Relaxed structures: Fm-3m CaF2(111) on R-3m AgScO2(0001)

3 cells of CaF2(111) on 4 of AgScO2(0001), with [11-2] along [1-210]; the film is strained by −3.7% and −3.7% in the plane and +4.1% along its normal. The learned potential PET-MAD placed the film on the substrate, for up to three pairs of terminations. DFT then relaxed up to 6 Å on each side of the interface, with the rest of the substrate held and the rest of the film rigid, and the same atoms of each slab alone.

The interface (12 Ag, 18 Ca, 36 F, 24 O and 12 Sc atoms), relaxed in r2SCAN+rVV10:
102
Lattice="-6.3988 0 0 3.1994 -5.5415 0 0 0 51.2" pbc="T T F"
Ag -3.1 -3.63 6.841
Ag -4.7 -0.859 6.841
O -3.185 -5.528 8.234
O -4.785 -2.757 8.234
O -1.613 -2.772 8.314
O -3.213 -0.001 8.314
Sc 1.581 -4.622 9.247
Sc -0.019 -1.852 9.247
Sc -1.582 -4.601 9.371
Sc -3.182 -1.83 9.371
O -3.227 -3.706 10.336
O 0.024 -3.676 10.326
O -4.827 -0.935 10.336
O -1.576 -0.906 10.326
Ag -3.199 -3.694 12.388
Ag 0 -3.694 12.388
Ag -4.799 -0.924 12.388
Ag -1.6 -0.924 12.388
O -3.199 -3.694 14.455
O 0 -3.694 14.455
O -4.799 -0.924 14.455
O -1.6 -0.924 14.455
Sc -1.6 -2.771 15.483
Sc 1.6 -2.771 15.483
Sc -3.199 0 15.483
Sc 0 0 15.483
O -1.6 -4.618 16.512
O 1.6 -4.618 16.512
O -3.199 -1.847 16.512
O 0 -1.847 16.512
Ag -1.6 -4.618 18.579
Ag 1.6 -4.618 18.579
Ag -3.199 -1.847 18.579
Ag 0 -1.847 18.579
O 1.638 -4.605 20.64
O 0.044 -1.831 20.637
O -1.623 -4.646 20.656
O -3.228 -1.866 20.657
Sc -0.014 -3.704 21.577
Sc -1.605 -0.946 21.586
Sc -4.777 -0.918 21.743
Sc -3.175 -3.691 21.759
O 0.036 -5.53 22.681
O -1.57 -2.764 22.653
O 1.582 -2.786 22.76
O -0.024 -0.027 22.766
Ag 1.38 -4.758 24.203
Ag -0.04 -1.937 24.163
F 2.184 -4.058 26.269
F -1.019 -2.193 26.317
F -4.241 -0.349 26.323
Ca 0.021 -4.064 27.141
Ca -3.169 -2.177 27.098
Ca 0.064 -0.349 27.165
F -2.11 -4.021 27.987
F 1.111 -2.225 27.982
F -2.082 -0.348 27.982
F 0.034 -4.053 29.536
F -3.161 -2.189 29.531
F 0.05 -0.355 29.536
Ca -2.094 -4.04 30.382
Ca 1.111 -2.203 30.38
Ca -2.092 -0.354 30.381
F 2.175 -4.048 31.224
F -1.023 -2.198 31.225
F -4.226 -0.352 31.228
F -2.09 -4.048 32.786
F 1.11 -2.2 32.786
F -2.09 -0.353 32.786
Ca 2.176 -4.048 33.631
Ca -1.023 -2.201 33.631
Ca -4.222 -0.353 33.631
F 0.043 -4.048 34.476
F -3.156 -2.201 34.476
F 0.044 -0.354 34.476
F 2.176 -4.048 36.047
F -1.023 -2.2 36.047
F -4.223 -0.353 36.047
Ca 0.043 -4.048 36.892
Ca -3.156 -2.201 36.892
Ca 0.043 -0.353 36.892
F -2.089 -4.048 37.736
F 1.11 -2.201 37.736
F -2.089 -0.354 37.736
F 0.042 -4.049 39.307
F -3.157 -2.202 39.307
F 0.042 -0.355 39.307
Ca -2.095 -4.048 40.159
Ca 1.104 -2.201 40.159
Ca -2.095 -0.353 40.159
F 2.175 -4.048 41.002
F -1.024 -2.201 41.002
F -4.223 -0.354 41.002
F -2.088 -4.048 42.549
F 1.112 -2.2 42.549
F -2.088 -0.353 42.549
Ca 2.177 -4.05 43.407
Ca -1.022 -2.202 43.407
Ca -4.221 -0.355 43.407
F 0.046 -4.045 44.289
F -3.153 -2.198 44.289
F 0.046 -0.351 44.289

The strained slab of Fm-3m CaF2(111) alone (18 Ca and 36 F atoms), relaxed in r2SCAN+rVV10:
54
Lattice="-6.3988 0 0 3.1994 -5.5415 0 0 0 32" pbc="T T F"
F 2.187 -4.055 6.997
F -1.013 -2.208 6.997
F -4.212 -0.36 6.997
Ca 0.054 -4.055 7.868
Ca -3.146 -2.208 7.868
Ca 0.054 -0.36 7.869
F -2.079 -4.055 8.718
F 1.12 -2.208 8.718
F -2.079 -0.36 8.718
F 0.053 -4.054 10.266
F -3.147 -2.207 10.266
F 0.053 -0.36 10.266
Ca -2.08 -4.054 11.114
Ca 1.119 -2.207 11.114
Ca -2.08 -0.359 11.113
F 2.185 -4.054 11.959
F -1.014 -2.207 11.959
F -4.213 -0.359 11.959
F -2.082 -4.053 13.523
F 1.117 -2.206 13.523
F -2.082 -0.358 13.523
Ca 2.184 -4.053 14.368
Ca -1.015 -2.206 14.368
Ca -4.215 -0.359 14.368
F 0.051 -4.053 15.213
F -3.148 -2.206 15.213
F 0.051 -0.359 15.213
F 2.184 -4.053 16.783
F -1.015 -2.206 16.783
F -4.215 -0.358 16.783
Ca 0.051 -4.053 17.628
Ca -3.148 -2.206 17.628
Ca 0.051 -0.359 17.628
F -2.082 -4.053 18.473
F 1.118 -2.206 18.473
F -2.082 -0.359 18.473
F 0.05 -4.054 20.043
F -3.15 -2.207 20.043
F 0.05 -0.36 20.043
Ca -2.087 -4.053 20.896
Ca 1.112 -2.206 20.896
Ca -2.087 -0.359 20.896
F 2.183 -4.054 21.738
F -1.016 -2.207 21.738
F -4.216 -0.359 21.738
F -2.08 -4.053 23.286
F 1.12 -2.205 23.286
F -2.08 -0.358 23.286
Ca 2.185 -4.055 24.143
Ca -1.014 -2.208 24.143
Ca -4.214 -0.36 24.143
F 0.054 -4.051 25.025
F -3.145 -2.203 25.025
F 0.054 -0.356 25.025
